Relaxed surfaces of Ti4B7ZnCd3 (P-3m1)

Miller indices refer to the conventional cell with roughly a = 3.0 Å, c = 44.9 Å. A slab's termination, or an adsorbate's site, needn't be the most stable one. Unless it was free, the lattice is the bulk crystal's, which may come from another functional.

A (0001) slab (14 B, 6 Cd, 8 Ti and 2 Zn atoms), relaxed in RPBE:
30
Lattice="3.0523 0 0 -1.5262 2.6434 0 0 0 58.3286" pbc="T T F"
Cd 0 1.762 7.37
Cd 1.526 0.881 10.313
Cd 0 1.762 13.181
Zn 1.526 0.881 15.646
Ti 0 0 17.86
B 1.526 0.881 19.416
B 0 1.762 19.406
Ti 0 0 21.044
B 1.526 0.881 22.672
B 0 1.762 22.67
Ti 0 0 24.3
B 1.526 0.881 25.919
B 0 1.762 25.918
Ti 0 0 27.54
B 1.526 0.881 29.165
B 0 1.762 29.164
Ti 0 0 30.789
B 1.526 0.881 32.41
B 0 1.762 32.41
Ti 0 0 34.028
B 1.526 0.881 35.658
B 0 1.762 35.656
Ti 0 0 37.285
B 1.526 0.881 38.923
B 0 1.762 38.913
Ti 0 0 40.469
Zn 0 1.762 42.683
Cd 1.526 0.881 45.147
Cd 0 1.762 48.016
Cd 1.526 0.881 50.959

A (0001) slab with O added as an adsorbate (42 B, 18 Cd, 1 O, 24 Ti and 6 Zn atoms), relaxed in RPBE with the first 84 atoms held:
91
Lattice="0 5.2868 0 -4.5785 2.6434 0 0 0 58.3286" pbc="T T F"
Cd -3.052 1.762 6.12
Cd 0 1.762 6.12
Cd -1.526 4.406 6.12
Cd -1.526 0.881 9.063
Cd -3.052 3.525 9.063
Cd 0 3.525 9.063
Cd -3.052 1.762 11.931
Cd 0 1.762 11.931
Cd -1.526 4.406 11.931
Zn -1.526 0.881 14.396
Zn -3.052 3.525 14.396
Zn 0 3.525 14.396
Ti 0 0 16.61
Ti -1.526 2.643 16.61
Ti -3.052 5.287 16.61
B -1.526 0.881 18.166
B -3.052 1.762 18.156
B 0 1.762 18.156
B -3.052 3.525 18.166
B 0 3.525 18.166
B -1.526 4.406 18.156
Ti 0 0 19.794
Ti -1.526 2.643 19.794
Ti -3.052 5.287 19.794
B -1.526 0.881 21.422
B -3.052 1.762 21.42
B 0 1.762 21.42
B -3.052 3.525 21.422
B 0 3.525 21.422
B -1.526 4.406 21.42
Ti 0 0 23.05
Ti -1.526 2.643 23.05
Ti -3.052 5.287 23.05
B -1.526 0.881 24.669
B -3.052 1.762 24.668
B 0 1.762 24.668
B -3.052 3.525 24.669
B 0 3.525 24.669
B -1.526 4.406 24.668
Ti 0 0 26.29
Ti -1.526 2.643 26.29
Ti -3.052 5.287 26.29
B -1.526 0.881 27.915
B -3.052 1.762 27.914
B 0 1.762 27.914
B -3.052 3.525 27.915
B 0 3.525 27.915
B -1.526 4.406 27.914
Ti 0 0 29.539
Ti -1.526 2.643 29.539
Ti -3.052 5.287 29.539
B -1.526 0.881 31.16
B -3.052 1.762 31.16
B 0 1.762 31.16
B -3.052 3.525 31.16
B 0 3.525 31.16
B -1.526 4.406 31.16
Ti 0 0 32.778
Ti -1.526 2.643 32.778
Ti -3.052 5.287 32.778
B -1.526 0.881 34.408
B -3.052 1.762 34.406
B 0 1.762 34.406
B -3.052 3.525 34.408
B 0 3.525 34.408
B -1.526 4.406 34.406
Ti 0 0 36.035
Ti -1.526 2.643 36.035
Ti -3.052 5.287 36.035
B -1.526 0.881 37.673
B -3.052 1.762 37.663
B 0 1.762 37.663
B -3.052 3.525 37.673
B 0 3.525 37.673
B -1.526 4.406 37.663
Ti 0 0 39.219
Ti -1.526 2.643 39.219
Ti -3.052 5.287 39.219
Zn -3.052 1.762 41.433
Zn 0 1.762 41.433
Zn -1.526 4.406 41.433
Cd -1.526 0.881 43.897
Cd -3.052 3.525 43.897
Cd 0 3.525 43.897
Cd -3.052 1.762 46.569
Cd 0 1.762 46.858
Cd -1.526 4.406 46.858
Cd -1.362 0.787 49.893
Cd -0.164 3.43 49.893
Cd -3.052 3.714 49.893
O -3.052 1.762 50.799

A (0001) slab with O added as an adsorbate (42 B, 18 Cd, 1 O, 24 Ti and 6 Zn atoms), relaxed in RPBE with the first 84 atoms held:
91
Lattice="0 5.2868 0 -4.5785 2.6434 0 0 0 58.3286" pbc="T T F"
Cd -3.052 1.762 6.12
Cd 0 1.762 6.12
Cd -1.526 4.406 6.12
Cd -1.526 0.881 9.063
Cd -3.052 3.525 9.063
Cd 0 3.525 9.063
Cd -3.052 1.762 11.931
Cd 0 1.762 11.931
Cd -1.526 4.406 11.931
Zn -1.526 0.881 14.396
Zn -3.052 3.525 14.396
Zn 0 3.525 14.396
Ti 0 0 16.61
Ti -1.526 2.643 16.61
Ti -3.052 5.287 16.61
B -1.526 0.881 18.166
B -3.052 1.762 18.156
B 0 1.762 18.156
B -3.052 3.525 18.166
B 0 3.525 18.166
B -1.526 4.406 18.156
Ti 0 0 19.794
Ti -1.526 2.643 19.794
Ti -3.052 5.287 19.794
B -1.526 0.881 21.422
B -3.052 1.762 21.42
B 0 1.762 21.42
B -3.052 3.525 21.422
B 0 3.525 21.422
B -1.526 4.406 21.42
Ti 0 0 23.05
Ti -1.526 2.643 23.05
Ti -3.052 5.287 23.05
B -1.526 0.881 24.669
B -3.052 1.762 24.668
B 0 1.762 24.668
B -3.052 3.525 24.669
B 0 3.525 24.669
B -1.526 4.406 24.668
Ti 0 0 26.29
Ti -1.526 2.643 26.29
Ti -3.052 5.287 26.29
B -1.526 0.881 27.915
B -3.052 1.762 27.914
B 0 1.762 27.914
B -3.052 3.525 27.915
B 0 3.525 27.915
B -1.526 4.406 27.914
Ti 0 0 29.539
Ti -1.526 2.643 29.539
Ti -3.052 5.287 29.539
B -1.526 0.881 31.16
B -3.052 1.762 31.16
B 0 1.762 31.16
B -3.052 3.525 31.16
B 0 3.525 31.16
B -1.526 4.406 31.16
Ti 0 0 32.778
Ti -1.526 2.643 32.778
Ti -3.052 5.287 32.778
B -1.526 0.881 34.408
B -3.052 1.762 34.406
B 0 1.762 34.406
B -3.052 3.525 34.408
B 0 3.525 34.408
B -1.526 4.406 34.406
Ti 0 0 36.035
Ti -1.526 2.643 36.035
Ti -3.052 5.287 36.035
B -1.526 0.881 37.673
B -3.052 1.762 37.663
B 0 1.762 37.663
B -3.052 3.525 37.673
B 0 3.525 37.673
B -1.526 4.406 37.663
Ti 0 0 39.219
Ti -1.526 2.643 39.219
Ti -3.052 5.287 39.219
Zn -3.052 1.762 41.433
Zn 0 1.762 41.433
Zn -1.526 4.406 41.433
Cd -1.526 0.881 43.897
Cd -3.052 3.525 43.897
Cd 0 3.525 43.897
Cd 0 1.75 46.763
Cd -3.063 1.768 46.763
Cd -1.515 4.412 46.763
Cd -1.684 0.972 50.031
Cd 0 3.342 50.031
Cd -2.894 3.616 50.031
O 0 0 50.951
